Relaxed structures from a DFT study of acetic acid adsorbed on 4H-SiC(0001), with one OH on each top Si atom

They can include metastable forms and reference structures, such as a clean host or a free molecule. Learned potentials proposed many of the starting structures, and made any amorphous part.

A slab (C50H28O14Si48), relaxed in r2SCAN+rVV10 with the first 36 atoms held:
140
Lattice="10.6518 0 0 -5.3259 9.2248 0 0 0 32" pbc="T T F"
H 0 0 5
H 5.326 0 5
H 2.663 1.538 5
H 7.989 1.538 5
H 0 3.075 5
H 5.326 3.075 5
H -2.663 4.613 5
H 2.663 4.613 5
H 0 6.15 5
H 5.326 6.15 5
H -2.663 7.688 5
H 2.663 7.688 5
C 0 0 6.098
C 5.326 0 6.098
C 2.663 1.537 6.098
C 7.989 1.537 6.098
C 0 3.075 6.098
C 5.326 3.075 6.098
C -2.663 4.612 6.098
C 2.663 4.612 6.098
C 0 6.15 6.098
C 5.326 6.15 6.098
C -2.663 7.687 6.098
C 2.663 7.687 6.098
Si 3.551 0 6.729
Si 8.877 0 6.729
Si 0.888 1.537 6.729
Si 6.213 1.537 6.729
Si -1.775 3.075 6.729
Si 3.551 3.075 6.729
Si 0.888 4.612 6.729
Si 6.213 4.612 6.729
Si -1.775 6.15 6.729
Si 3.551 6.15 6.729
Si -4.438 7.687 6.729
Si 0.888 7.687 6.729
C 3.551 0.001 8.617
C 8.877 0.001 8.616
C 0.888 1.537 8.617
C 6.213 1.535 8.617
C -1.775 3.076 8.616
C 3.551 3.076 8.617
C 0.887 4.612 8.618
C 6.214 4.61 8.617
C -1.775 6.151 8.618
C 3.551 6.151 8.616
C -4.437 7.686 8.617
C 0.888 7.686 8.617
Si 2.664 1.54 9.246
Si 7.989 1.539 9.245
Si 0 3.074 9.246
Si 5.326 3.072 9.247
Si -2.663 4.613 9.245
Si 2.663 4.614 9.246
Si -0.001 6.15 9.249
Si 5.326 6.148 9.245
Si -2.661 7.689 9.248
Si 2.663 7.688 9.245
Si -5.326 9.223 9.245
Si -0.001 9.222 9.248
C 2.664 1.543 11.13
C 7.989 1.542 11.126
C 0.001 3.072 11.129
C 5.325 3.069 11.13
C -2.662 4.615 11.128
C 2.663 4.617 11.129
C -0.001 6.148 11.135
C 5.326 6.144 11.126
C -2.661 7.692 11.133
C 2.664 7.691 11.126
C -0.001 9.219 11.133
C 5.326 9.221 11.127
Si 1.775 0.008 11.761
Si 7.103 0.005 11.761
Si 4.44 1.53 11.769
Si 9.764 1.532 11.76
Si 1.776 3.082 11.764
Si 7.101 3.08 11.764
Si -0.887 4.607 11.765
Si 4.438 4.605 11.762
Si -3.551 6.154 11.76
Si 1.776 6.157 11.765
Si -0.887 7.683 11.778
Si 4.439 7.68 11.76
C 7.109 0.015 13.644
C -3.547 6.162 13.649
C 1.78 0.019 13.651
C 4.444 1.519 13.663
C 9.77 1.522 13.651
C 1.78 3.093 13.657
C 7.105 3.089 13.655
C -0.882 4.596 13.657
C 4.443 4.595 13.652
C 1.78 6.169 13.656
C -0.885 7.673 13.686
C 4.446 7.67 13.65
Si 2.676 1.558 14.265
Si 8.001 1.553 14.26
Si 0.011 3.055 14.264
Si 5.337 3.057 14.268
Si -2.652 4.628 14.26
Si 2.676 4.634 14.263
Si 0.014 6.127 14.275
Si 5.336 6.129 14.262
Si -2.666 7.704 14.256
Si 2.677 7.71 14.262
Si 0.021 9.212 14.289
Si 5.335 9.207 14.254
O 2.779 1.629 15.913
O 8.131 1.627 15.907
O 0.104 2.982 15.914
O 5.439 3.002 15.916
O -2.537 4.708 15.906
O 2.779 4.714 15.912
O 0.126 6.035 15.924
O 5.426 6.053 15.911
O -2.696 7.79 15.916
O 2.781 7.793 15.909
O -5.207 9.129 15.906
O 0.257 9.188 15.907
H -3.495 8.257 16.229
H 7.309 1.899 16.342
H 1.985 1.994 16.333
H -0.698 2.61 16.315
H 4.643 2.642 16.337
H 7.294 4.976 16.346
H 1.989 5.11 16.314
H -0.609 5.562 16.343
H 4.626 5.675 16.31
H 1.997 8.218 16.298
H 4.649 8.753 16.317
H -0.403 8.994 16.604
H -2.1 7.056 17.265
O -1.829 6.665 18.142
O -0.735 8.616 18.309
C -1.052 7.536 18.774
H 0.105 6.216 19.956
C -0.597 7.039 20.11
H -1.439 6.641 20.674
H -0.106 7.837 20.657

A slab (C50H28O14Si48), relaxed in r2SCAN+rVV10 with the first 36 atoms held:
140
Lattice="10.6518 0 0 -5.3259 9.2248 0 0 0 32" pbc="T T F"
H 0 0 5
H 5.326 0 5
H 2.663 1.538 5
H 7.989 1.538 5
H 0 3.075 5
H 5.326 3.075 5
H -2.663 4.613 5
H 2.663 4.613 5
H 0 6.15 5
H 5.326 6.15 5
H -2.663 7.688 5
H 2.663 7.688 5
C 0 0 6.098
C 5.326 0 6.098
C 2.663 1.537 6.098
C 7.989 1.537 6.098
C 0 3.075 6.098
C 5.326 3.075 6.098
C -2.663 4.612 6.098
C 2.663 4.612 6.098
C 0 6.15 6.098
C 5.326 6.15 6.098
C -2.663 7.687 6.098
C 2.663 7.687 6.098
Si 3.551 0 6.729
Si 8.877 0 6.729
Si 0.888 1.537 6.729
Si 6.213 1.537 6.729
Si -1.775 3.075 6.729
Si 3.551 3.075 6.729
Si 0.888 4.612 6.729
Si 6.213 4.612 6.729
Si -1.775 6.15 6.729
Si 3.551 6.15 6.729
Si -4.438 7.687 6.729
Si 0.888 7.687 6.729
C 3.551 0.001 8.617
C 8.877 0.001 8.616
C 0.887 1.538 8.618
C 6.214 1.535 8.617
C -1.775 3.076 8.618
C 3.551 3.076 8.616
C 0.887 4.611 8.617
C 6.215 4.611 8.617
C -1.775 6.151 8.617
C 3.551 6.151 8.616
C -4.438 7.687 8.617
C 0.887 7.685 8.617
Si 2.663 1.539 9.246
Si 7.989 1.538 9.245
Si -0.001 3.075 9.249
Si 5.326 3.073 9.245
Si -2.661 4.614 9.248
Si 2.663 4.613 9.245
Si -0.001 6.147 9.248
Si 5.326 6.148 9.245
Si -2.662 7.689 9.246
Si 2.663 7.689 9.245
Si -5.325 9.224 9.246
Si 0 9.222 9.246
C 2.663 1.542 11.129
C 7.99 1.54 11.128
C -0.001 3.073 11.135
C 5.326 3.069 11.126
C -2.661 4.617 11.133
C 2.664 4.616 11.126
C -0.001 6.144 11.133
C 5.326 6.146 11.127
C -2.661 7.692 11.13
C 2.664 7.692 11.126
C 0 9.219 11.13
C 5.327 9.222 11.129
Si 1.776 0.007 11.764
Si 7.101 0.005 11.763
Si 4.438 1.53 11.762
Si 9.765 1.532 11.765
Si 1.776 3.082 11.765
Si 7.101 3.079 11.76
Si -0.887 4.608 11.778
Si 4.439 4.605 11.76
Si -3.551 6.158 11.761
Si 1.777 6.155 11.761
Si -0.886 7.679 11.769
Si 4.438 7.682 11.76
C 7.104 3.087 13.649
C 1.783 6.165 13.643
C 1.781 0.018 13.657
C 7.105 0.014 13.655
C 4.443 1.52 13.652
C 9.77 1.521 13.656
C 1.781 3.094 13.656
C -0.885 4.598 13.686
C 4.446 4.595 13.65
C -3.546 6.169 13.651
C -0.882 7.669 13.663
C 4.444 7.672 13.651
Si 2.676 1.559 14.263
Si 8 1.553 14.26
Si 0.014 3.052 14.274
Si 5.336 3.053 14.262
Si -2.665 4.629 14.257
Si 2.677 4.635 14.261
Si 0.022 6.137 14.289
Si 5.335 6.132 14.254
Si -2.65 7.708 14.266
Si 2.675 7.702 14.26
Si -5.314 9.205 14.264
Si 0.011 9.207 14.268
O 2.779 1.639 15.912
O 8.115 1.632 15.906
O 0.127 2.96 15.923
O 5.426 2.978 15.911
O -2.695 4.716 15.916
O 2.781 4.717 15.909
O 0.258 6.114 15.906
O 5.445 6.054 15.906
O -2.548 7.779 15.913
O 2.805 7.776 15.906
O -5.221 9.131 15.914
O 0.113 9.151 15.916
H 7.158 5.183 16.229
H 7.294 1.899 16.346
H 1.989 2.036 16.313
H -0.609 2.487 16.344
H 4.626 2.6 16.31
H 1.997 5.144 16.298
H 4.649 5.677 16.316
H 1.984 8.049 16.342
H -3.341 8.146 16.332
H -0.683 8.79 16.337
H 4.628 8.759 16.315
H -0.398 5.91 16.605
H -2.104 3.973 17.266
O -1.826 3.57 18.135
O -0.708 5.506 18.309
C -1.028 4.424 18.765
H 0.14 3.076 19.904
C -0.552 3.901 20.084
H -0.043 4.687 20.634
H -1.387 3.502 20.659

A slab (C50H28O14Si48), relaxed in r2SCAN+rVV10 with the first 36 atoms held:
140
Lattice="10.6518 0 0 -5.3259 9.2248 0 0 0 32" pbc="T T F"
H 0 0 5
H 5.326 0 5
H 2.663 1.538 5
H 7.989 1.538 5
H 0 3.075 5
H 5.326 3.075 5
H -2.663 4.613 5
H 2.663 4.613 5
H 0 6.15 5
H 5.326 6.15 5
H -2.663 7.688 5
H 2.663 7.688 5
C 0 0 6.098
C 5.326 0 6.098
C 2.663 1.537 6.098
C 7.989 1.537 6.098
C 0 3.075 6.098
C 5.326 3.075 6.098
C -2.663 4.612 6.098
C 2.663 4.612 6.098
C 0 6.15 6.098
C 5.326 6.15 6.098
C -2.663 7.687 6.098
C 2.663 7.687 6.098
Si 3.551 0 6.729
Si 8.877 0 6.729
Si 0.888 1.537 6.729
Si 6.213 1.537 6.729
Si -1.775 3.075 6.729
Si 3.551 3.075 6.729
Si 0.888 4.612 6.729
Si 6.213 4.612 6.729
Si -1.775 6.15 6.729
Si 3.551 6.15 6.729
Si -4.438 7.687 6.729
Si 0.888 7.687 6.729
C 3.552 0 8.617
C 8.876 0.002 8.617
C 0.888 1.536 8.616
C 6.214 1.536 8.617
C -1.776 3.075 8.617
C 3.552 3.076 8.617
C 0.888 4.611 8.615
C 6.213 4.611 8.617
C -1.776 6.149 8.617
C 3.551 6.152 8.617
C -4.438 7.686 8.616
C 0.888 7.686 8.617
Si 2.664 1.539 9.244
Si 7.988 1.539 9.249
Si 0 3.074 9.244
Si 5.327 3.073 9.248
Si -2.664 4.612 9.248
Si 2.663 4.614 9.244
Si 0 6.148 9.245
Si 5.327 6.149 9.246
Si -2.663 7.688 9.245
Si 2.663 7.69 9.248
Si -5.325 9.223 9.245
Si 0.001 9.223 9.247
C 2.664 1.541 11.126
C 7.988 1.541 11.134
C 0 3.071 11.125
C 5.328 3.071 11.132
C -2.664 4.614 11.134
C 2.663 4.618 11.125
C 0 6.145 11.128
C 5.327 6.147 11.128
C -2.662 7.69 11.129
C 2.662 7.694 11.133
C 0.002 9.221 11.132
C 5.327 9.22 11.126
Si 1.776 0.005 11.76
Si 7.101 0.008 11.774
Si -0.885 1.531 11.761
Si 4.438 1.532 11.763
Si 1.776 3.081 11.758
Si 7.102 3.078 11.776
Si -0.888 4.605 11.763
Si 4.438 4.609 11.76
Si -3.551 6.154 11.766
Si 1.775 6.156 11.762
Si -0.886 7.68 11.761
Si 4.438 7.683 11.765
C 1.783 0.013 13.649
C -0.878 1.522 13.643
C 1.782 3.091 13.646
C 4.442 4.602 13.645
C 7.104 0.018 13.676
C 4.442 1.523 13.655
C 7.106 3.085 13.677
C -0.882 4.595 13.654
C -3.545 6.163 13.659
C 1.78 6.165 13.653
C -0.88 7.67 13.653
C 4.442 7.674 13.658
Si 2.671 1.556 14.26
Si 8.014 1.554 14.293
Si 0.015 3.053 14.259
Si 5.33 3.064 14.265
Si -2.649 4.627 14.273
Si 2.676 4.629 14.256
Si 0.012 6.127 14.26
Si 5.337 6.133 14.266
Si -2.651 7.704 14.257
Si 2.675 7.701 14.27
Si -5.311 9.21 14.26
Si 0.004 9.209 14.259
O 2.76 1.633 15.907
O 8.253 1.572 15.907
O 0.123 2.98 15.907
O 5.366 3.02 15.91
O -2.517 4.699 15.917
O 2.778 4.693 15.907
O 0.107 6.059 15.912
O 5.436 6.057 15.913
O 2.78 7.742 15.92
O -2.526 7.785 15.908
O -5.173 9.135 15.906
O 0.017 9.098 15.93
H -0.761 8.584 16.225
H 1.948 1.975 16.312
H -0.673 2.588 16.304
H 4.502 2.807 16.297
H 1.969 5.033 16.32
H -0.683 5.66 16.313
H 4.624 5.721 16.32
H -3.313 8.164 16.33
H 4.659 8.864 16.346
H 7.319 4.969 16.364
H 1.969 8.04 16.354
H 7.609 1.785 16.619
H 5.256 0.95 17.341
O 4.991 1.323 18.218
O 7.106 2.074 18.239
C 6.006 1.99 18.752
H 4.987 3.495 19.831
C 5.641 2.647 20.046
H 6.536 3.001 20.548
H 5.082 1.96 20.68

A slab (C50H28O14Si48), relaxed in r2SCAN+rVV10 with the first 36 atoms held:
140
Lattice="10.6518 0 0 -5.3259 9.2248 0 0 0 32" pbc="T T F"
H 0 0 5
H 5.326 0 5
H 2.663 1.538 5
H 7.989 1.538 5
H 0 3.075 5
H 5.326 3.075 5
H -2.663 4.613 5
H 2.663 4.613 5
H 0 6.15 5
H 5.326 6.15 5
H -2.663 7.688 5
H 2.663 7.688 5
C 0 0 6.098
C 5.326 0 6.098
C 2.663 1.537 6.098
C 7.989 1.537 6.098
C 0 3.075 6.098
C 5.326 3.075 6.098
C -2.663 4.612 6.098
C 2.663 4.612 6.098
C 0 6.15 6.098
C 5.326 6.15 6.098
C -2.663 7.687 6.098
C 2.663 7.687 6.098
Si 3.551 0 6.729
Si 8.877 0 6.729
Si 0.888 1.537 6.729
Si 6.213 1.537 6.729
Si -1.775 3.075 6.729
Si 3.551 3.075 6.729
Si 0.888 4.612 6.729
Si 6.213 4.612 6.729
Si -1.775 6.15 6.729
Si 3.551 6.15 6.729
Si -4.438 7.687 6.729
Si 0.888 7.687 6.729
C 3.55 0.002 8.617
C 8.878 0 8.617
C 0.888 1.536 8.617
C 6.214 1.536 8.616
C -1.774 3.076 8.617
C 3.55 3.075 8.617
C 0.888 4.611 8.617
C 6.214 4.611 8.615
C 3.55 6.149 8.617
C -1.775 6.152 8.617
C -4.438 7.686 8.617
C 0.888 7.686 8.616
Si 2.662 1.539 9.249
Si 7.99 1.539 9.244
Si 0.001 3.073 9.248
Si 5.326 3.074 9.244
Si -2.663 4.614 9.244
Si 2.662 4.612 9.248
Si 0.001 6.149 9.246
Si 5.326 6.148 9.245
Si -2.663 7.69 9.248
Si 2.663 7.688 9.245
Si -5.325 9.223 9.247
Si 0.001 9.223 9.245
C 2.663 1.541 11.134
C 7.99 1.541 11.126
C 0.002 3.071 11.132
C 5.326 3.071 11.125
C -2.663 4.618 11.125
C 2.662 4.614 11.134
C 0.001 6.147 11.128
C 5.326 6.145 11.128
C -2.664 7.694 11.133
C 2.664 7.69 11.129
C -5.324 9.221 11.132
C 0.001 9.22 11.126
Si 1.775 0.008 11.774
Si 7.102 0.005 11.76
Si 4.441 1.531 11.761
Si 9.764 1.532 11.763
Si 1.776 3.078 11.776
Si 7.101 3.081 11.758
Si -0.888 4.609 11.76
Si 4.438 4.605 11.763
Si -3.55 6.156 11.762
Si 1.775 6.154 11.766
Si -0.888 7.683 11.765
Si 4.44 7.68 11.761
C 7.109 0.013 13.649
C 4.448 1.522 13.643
C 7.108 3.091 13.646
C -0.884 4.602 13.646
C 1.778 0.018 13.676
C 9.768 1.523 13.655
C 1.78 3.085 13.677
C 4.444 4.595 13.654
C -3.546 6.165 13.653
C 1.781 6.163 13.659
C -0.883 7.674 13.658
C 4.446 7.67 13.653
Si 2.688 1.554 14.292
Si 7.997 1.556 14.26
Si 0.004 3.064 14.265
Si 5.341 3.053 14.259
Si -2.65 4.629 14.256
Si 2.677 4.627 14.273
Si 0.011 6.133 14.266
Si 5.338 6.127 14.259
Si -2.651 7.701 14.27
Si 2.675 7.704 14.257
Si 0.016 9.21 14.26
Si 5.33 9.209 14.259
O 2.928 1.572 15.907
O 8.086 1.633 15.907
O 0.041 3.02 15.91
O 5.449 2.98 15.907
O -2.548 4.693 15.907
O 2.809 4.699 15.917
O 0.111 6.057 15.913
O 5.433 6.059 15.912
O -2.546 7.743 15.92
O 2.8 7.784 15.908
O 0.153 9.135 15.906
O 5.343 9.098 15.93
H 4.565 8.583 16.225
H 7.273 1.974 16.312
H 4.652 2.588 16.304
H -0.823 2.811 16.298
H 7.295 5.033 16.32
H -0.703 5.722 16.321
H 4.643 5.66 16.313
H 2.013 8.164 16.33
H -0.666 8.864 16.346
H 1.993 4.969 16.364
H -3.357 8.041 16.354
H 2.283 1.782 16.619
H -0.074 0.953 17.34
O -0.336 1.318 18.22
O 1.782 2.062 18.241
C 0.685 1.974 18.759
H -0.324 3.465 19.867
C 0.329 2.612 20.065
H 1.228 2.955 20.567
H -0.228 1.917 20.692

A slab (C48H24O12Si48), relaxed in r2SCAN+rVV10 with the first 36 atoms held:
132
Lattice="10.6518 0 0 -5.3259 9.2248 0 0 0 28" pbc="T T F"
H 0 0 5
H 5.326 0 5
H 2.663 1.538 5
H 7.989 1.538 5
H 0 3.075 5
H 5.326 3.075 5
H -2.663 4.613 5
H 2.663 4.613 5
H 0 6.15 5
H 5.326 6.15 5
H -2.663 7.688 5
H 2.663 7.688 5
C 0 0 6.098
C 5.326 0 6.098
C 2.663 1.537 6.098
C 7.989 1.537 6.098
C 0 3.075 6.098
C 5.326 3.075 6.098
C -2.663 4.612 6.098
C 2.663 4.612 6.098
C 0 6.15 6.098
C 5.326 6.15 6.098
C -2.663 7.687 6.098
C 2.663 7.687 6.098
Si 3.551 0 6.729
Si 8.877 0 6.729
Si 0.888 1.537 6.729
Si 6.213 1.537 6.729
Si -1.775 3.075 6.729
Si 3.551 3.075 6.729
Si 0.888 4.612 6.729
Si 6.213 4.612 6.729
Si -1.775 6.15 6.729
Si 3.551 6.15 6.729
Si -4.438 7.687 6.729
Si 0.888 7.687 6.729
C 3.551 0.001 8.617
C 8.877 0.001 8.617
C 0.888 1.536 8.617
C 6.214 1.536 8.617
C -1.775 3.076 8.617
C 3.551 3.076 8.617
C 0.888 4.611 8.617
C 6.214 4.611 8.617
C -1.775 6.151 8.617
C 3.551 6.151 8.617
C -4.438 7.686 8.617
C 0.888 7.686 8.617
Si 2.663 1.539 9.246
Si 7.989 1.539 9.246
Si 0 3.073 9.246
Si 5.326 3.073 9.246
Si -2.663 4.614 9.246
Si 2.663 4.614 9.246
Si 0 6.148 9.246
Si 5.326 6.148 9.246
Si -2.663 7.689 9.246
Si 2.663 7.689 9.246
Si -5.325 9.223 9.246
Si 0 9.223 9.246
C 2.663 1.542 11.129
C 7.989 1.542 11.129
C 0.001 3.07 11.129
C 5.326 3.07 11.13
C -2.663 4.617 11.129
C 2.663 4.617 11.129
C 0 6.145 11.129
C 5.326 6.145 11.13
C -2.662 7.692 11.129
C 2.663 7.692 11.129
C 0.001 9.22 11.129
C 5.326 9.22 11.13
Si 1.776 0.007 11.764
Si 7.102 0.007 11.764
Si 4.439 1.531 11.764
Si 9.765 1.531 11.764
Si 1.776 3.082 11.764
Si 7.102 3.082 11.764
Si -0.887 4.606 11.764
Si 4.439 4.606 11.764
Si -3.55 6.157 11.764
Si 1.776 6.157 11.764
Si -0.887 7.681 11.764
Si 4.439 7.681 11.764
C 1.781 0.017 13.656
C 7.107 0.017 13.656
C 4.444 1.52 13.656
C 9.77 1.52 13.656
C 1.781 3.092 13.656
C 7.107 3.092 13.656
C -0.882 4.595 13.656
C 4.444 4.595 13.656
C -3.545 6.167 13.656
C 1.781 6.167 13.656
C -0.882 7.67 13.656
C 4.444 7.67 13.656
Si 2.676 1.558 14.265
Si 8.002 1.557 14.265
Si 0.013 3.055 14.265
Si 5.339 3.055 14.265
Si -2.65 4.633 14.265
Si 2.676 4.633 14.265
Si 0.013 6.13 14.265
Si 5.339 6.13 14.265
Si -2.65 7.707 14.265
Si 2.676 7.707 14.265
Si -5.313 9.205 14.265
Si 0.013 9.205 14.265
O 2.778 1.635 15.914
O 8.104 1.634 15.914
O 0.115 2.977 15.914
O 5.441 2.977 15.914
O -2.547 4.71 15.914
O 2.778 4.71 15.914
O 0.115 6.052 15.913
O 5.441 6.053 15.914
O -2.547 7.785 15.914
O 2.778 7.784 15.914
O -5.21 9.128 15.914
O 0.115 9.127 15.914
H 1.981 2.006 16.324
H 7.307 2.003 16.324
H -0.682 2.606 16.324
H 4.644 2.607 16.324
H 1.98 5.08 16.323
H 7.308 5.08 16.324
H -0.682 5.68 16.323
H 4.644 5.682 16.324
H -3.344 8.155 16.324
H 1.98 8.153 16.324
H -0.681 8.755 16.324
H 4.645 8.757 16.324
